Relaxed structures: HfVSb

Biaxial strain was applied to HfVSb in the (110) plane. Positive strain is tensile. Indices refer to the conventional cell of the ordered crystal (I4/mmm). The atoms and the rest of the lattice relaxed, so that the only stress is the imposed one.

HfVSb (I4/mmm), relaxed in BEEF-vdW (VASP):
{"group": "I4/mmm", "cell": {"a": 4.07, "c": 14.085}, "sites": [["Hf", "4e", 0, 0, 0.1573], ["Sb", "4e", 0, 0, 0.3661], ["V", "4c", 0, 0.5, 0]]}

HfVSb (I4/mmm), -0.5% biaxial strain in the (110) plane, relaxed in r2SCAN (our DFT code):
{"group": "Fmmm", "cell": {"a": 5.692, "b": 5.734, "c": 13.991}, "sites": [["Hf", "8i", 0, 0, 0.158], ["Sb", "8i", 0, 0, 0.366], ["V", "8e", 0.25, 0.25, 0]]}

HfVSb (I4/mmm), -0.5% biaxial strain in the (110) plane, relaxed in PBEsol (our DFT code):
{"group": "Fmmm", "cell": {"a": 5.643, "b": 5.684, "c": 13.899}, "sites": [["Hf", "8i", 0, 0, 0.1587], ["Sb", "8i", 0, 0, 0.3668], ["V", "8e", 0.25, 0.25, 0]]}

HfVSb (I4/mmm), -0.5% biaxial strain in the (110) plane, relaxed in BEEF-vdW (VASP):
{"group": "Fmmm", "cell": {"a": 5.727, "b": 5.768, "c": 14.016}, "sites": [["Hf", "8i", 0, 0, 0.1572], ["Sb", "8i", 0, 0, 0.366], ["V", "8e", 0.25, 0.25, 0]]}

HfVSb (I4/mmm), -0.5% biaxial strain in the (110) plane, relaxed in HSE06 (our DFT code):
{"group": "Fmmm", "cell": {"a": 5.649, "b": 5.689, "c": 14.044}, "sites": [["Hf", "8i", 0, 0, 0.1607], ["Sb", "8i", 0, 0, 0.3675], ["V", "8e", 0.25, 0.25, 0]]}

HfVSb (I4/mmm), +0.5% biaxial strain in the (110) plane, relaxed in r2SCAN (our DFT code):
{"group": "Fmmm", "cell": {"a": 5.708, "b": 5.749, "c": 14.132}, "sites": [["Hf", "8i", 0, 0, 0.1583], ["Sb", "8i", 0, 0, 0.3662], ["V", "8e", 0.25, 0.25, 0]]}

HfVSb (I4/mmm), +0.5% biaxial strain in the (110) plane, relaxed in PBEsol (our DFT code):
{"group": "Fmmm", "cell": {"a": 5.66, "b": 5.7, "c": 14.038}, "sites": [["Hf", "8i", 0, 0, 0.159], ["Sb", "8i", 0, 0, 0.3671], ["V", "8e", 0.25, 0.25, 0]]}

HfVSb (I4/mmm), +0.5% biaxial strain in the (110) plane, relaxed in BEEF-vdW (VASP):
{"group": "Fmmm", "cell": {"a": 5.744, "b": 5.785, "c": 14.157}, "sites": [["Hf", "8i", 0, 0, 0.1574], ["Sb", "8i", 0, 0, 0.3663], ["V", "8e", 0.25, 0.25, 0]]}

HfVSb (I4/mmm), +0.5% biaxial strain in the (110) plane, relaxed in HSE06 (our DFT code):
{"group": "Fmmm", "cell": {"a": 5.666, "b": 5.705, "c": 14.185}, "sites": [["Hf", "8i", 0, 0, 0.1609], ["Sb", "8i", 0, 0, 0.3677], ["V", "8e", 0.25, 0.25, 0]]}

HfVSb (I4/mmm), +1% biaxial strain in the (110) plane, relaxed in r2SCAN (our DFT code):
{"group": "Fmmm", "cell": {"a": 5.696, "b": 5.778, "c": 14.202}, "sites": [["Hf", "8i", 0, 0, 0.1584], ["Sb", "8i", 0, 0, 0.3663], ["V", "8e", 0.25, 0.25, 0]]}

HfVSb (I4/mmm), +1% biaxial strain in the (110) plane, relaxed in PBEsol (our DFT code):
{"group": "Fmmm", "cell": {"a": 5.649, "b": 5.729, "c": 14.108}, "sites": [["Hf", "8i", 0, 0, 0.1591], ["Sb", "8i", 0, 0, 0.3672], ["V", "8e", 0.25, 0.25, 0]]}

HfVSb (I4/mmm), +1% biaxial strain in the (110) plane, relaxed in BEEF-vdW (VASP):
{"group": "Fmmm", "cell": {"a": 5.733, "b": 5.813, "c": 14.227}, "sites": [["Hf", "8i", 0, 0, 0.1575], ["Sb", "8i", 0, 0, 0.3664], ["V", "8e", 0.25, 0.25, 0]]}

HfVSb (I4/mmm), +1% biaxial strain in the (110) plane, relaxed in HSE06 (our DFT code):
{"group": "Fmmm", "cell": {"a": 5.655, "b": 5.734, "c": 14.255}, "sites": [["Hf", "8i", 0, 0, 0.1611], ["Sb", "8i", 0, 0, 0.3678], ["V", "8e", 0.25, 0.25, 0]]}

HfVSb (I4/mmm), +1% biaxial strain in the (110) plane, other dimensions held, relaxed in r2SCAN (our DFT code):
{"group": "Fmmm", "cell": {"a": 5.721, "b": 5.778, "c": 14.202}, "sites": [["Hf", "8i", 0, 0, 0.1578], ["Sb", "8i", 0, 0, 0.3662], ["V", "8e", 0.25, 0.25, 0]]}

HfVSb (I4/mmm), +1% biaxial strain in the (110) plane, other dimensions held, relaxed in PBEsol (our DFT code):
{"group": "Fmmm", "cell": {"a": 5.672, "b": 5.729, "c": 14.108}, "sites": [["Hf", "8i", 0, 0, 0.1587], ["Sb", "8i", 0, 0, 0.3672], ["V", "8e", 0.25, 0.25, 0]]}

HfVSb (I4/mmm), +1% biaxial strain in the (110) plane, other dimensions held, relaxed in BEEF-vdW (VASP):
{"group": "Fmmm", "cell": {"a": 5.756, "b": 5.813, "c": 14.227}, "sites": [["Hf", "8i", 0, 0, 0.157], ["Sb", "8i", 0, 0, 0.3663], ["V", "8e", 0.25, 0.25, 0]]}

HfVSb (I4/mmm), +1% biaxial strain in the (110) plane, other dimensions held, relaxed in HSE06 (our DFT code):
{"group": "Fmmm", "cell": {"a": 5.677, "b": 5.734, "c": 14.255}, "sites": [["Hf", "8i", 0, 0, 0.1606], ["Sb", "8i", 0, 0, 0.3677], ["V", "8e", 0.25, 0.25, 0]]}
